Relaxed structures: Cmc21 ZrGeTe4(010) on F-43m GaAs(110)

1 cell of ZrGeTe4(010) on 2 of GaAs(110), with [100] along [1-10]; the film is strained by +1.9% and +0.0% in the plane and −0.7% along its normal. The learned potential PET-MAD placed the film on the substrate, for up to three pairs of terminations. DFT then relaxed up to 6 Å on each side of the interface, with the rest of the substrate held and the rest of the film rigid, and the same atoms of each slab alone.

The interface (24 As, 24 Ga, 6 Ge, 24 Te and 6 Zr atoms), relaxed in r2SCAN+rVV10:
84
Lattice="3.9949 0 0 0 11.2994 0 0 0 61.44" pbc="T T F"
As 3.987 1.229 6.778
As 3.987 6.878 6.778
Ga 1.99 2.421 7.447
Ga 1.99 8.071 7.447
Ga 3.994 0.015 8.931
Ga 3.994 5.665 8.931
As 1.995 4.246 9.031
As 1.995 9.896 9.031
As 3.994 1.387 10.997
Ga 1.997 2.811 11.029
As 3.994 7.037 10.997
Ga 1.997 8.46 11.029
Ga 0 0 13.011
As 1.998 4.237 13.011
Ga 0 5.65 13.011
As 1.998 9.887 13.011
As 0 1.412 15.008
Ga 1.998 2.825 15.008
As 0 7.062 15.008
Ga 1.998 8.475 15.008
Ga 0 0 17.006
As 1.998 4.237 17.006
Ga 0 5.65 17.006
As 1.998 9.887 17.006
As 0 1.412 19.003
Ga 1.998 2.825 19.003
As 0 7.062 19.003
Ga 1.998 8.475 19.003
Ga 0 0 21
As 1.998 4.237 21
Ga 0 5.65 21
As 1.998 9.887 21
As 0 1.412 22.998
Ga 1.998 2.825 22.998
As 0 7.062 22.998
Ga 1.998 8.475 22.998
As 1.996 4.222 25.009
Ga 3.994 5.64 24.975
As 1.997 9.866 25.015
Ga 3.994 11.283 24.977
As 3.993 1.4 26.978
Ga 1.996 2.818 27.036
As 3.994 7.094 26.967
Ga 1.996 8.525 27.09
Ga 3.994 5.274 28.532
Ga 3.991 10.995 28.714
As 1.996 4.065 29.183
As 1.994 9.701 29.231
Te 3.983 1.494 31.13
Te 3.985 10.446 32.571
Te 1.986 4.263 32.847
Zr 1.986 1.2 33.379
Te 1.985 7.725 34.462
Ge 3.983 4.671 34.598
Ge 1.987 10.316 35.275
Te 3.984 2.075 35.398
Zr 3.982 6.854 36.493
Te 3.984 9.908 37.025
Te 1.984 4.797 37.372
Te 1.986 7.204 38.681
Te 1.983 1.554 39.267
Te 1.984 10.445 40.573
Te 3.983 4.265 40.926
Zr 3.981 1.215 41.447
Te 3.982 7.714 42.537
Ge 1.983 4.651 42.681
Ge 3.983 10.296 43.34
Te 1.984 2.066 43.483
Zr 1.987 6.862 44.572
Te 1.987 9.908 45.096
Te 3.982 4.797 45.443
Te 3.983 7.204 46.752
Te 3.98 1.554 47.338
Te 3.981 10.445 48.644
Te 1.985 4.265 48.997
Zr 1.984 1.215 49.519
Te 1.988 7.739 50.573
Ge 3.981 4.668 50.735
Ge 1.983 10.319 51.395
Te 3.979 2.094 51.544
Zr 3.986 6.852 52.601
Te 3.982 9.93 53.144
Te 1.986 4.801 53.511
Te 1.992 7.256 54.722

The strained slab of Cmc21 ZrGeTe4(010) alone (6 Ge, 24 Te and 6 Zr atoms), relaxed in r2SCAN+rVV10:
36
Lattice="3.9949 0 0 0 11.2994 0 0 0 38.4" pbc="T T F"
Te 3.984 1.584 7.448
Te 3.983 10.446 8.671
Te 1.984 4.254 9.034
Zr 1.986 1.194 9.599
Te 1.984 7.716 10.653
Ge 3.982 4.664 10.79
Ge 1.985 10.303 11.461
Te 3.983 2.083 11.622
Zr 3.98 6.846 12.681
Te 3.982 9.896 13.208
Te 1.982 4.786 13.555
Te 1.984 7.192 14.864
Te 1.98 1.543 15.45
Te 1.981 10.433 16.756
Te 3.98 4.254 17.109
Zr 3.979 1.204 17.63
Te 3.979 7.702 18.72
Ge 1.981 4.639 18.864
Ge 3.981 10.284 19.523
Te 1.981 2.055 19.666
Zr 1.985 6.851 20.755
Te 1.984 9.896 21.279
Te 3.979 4.786 21.626
Te 3.981 7.192 22.935
Te 3.978 1.543 23.521
Te 3.979 10.433 24.827
Te 1.983 4.254 25.18
Zr 1.981 1.204 25.701
Te 1.986 7.727 26.756
Ge 3.978 4.656 26.917
Ge 1.981 10.308 27.578
Te 3.977 2.082 27.727
Zr 3.984 6.84 28.784
Te 3.98 9.918 29.327
Te 1.984 4.79 29.694
Te 1.989 7.245 30.905
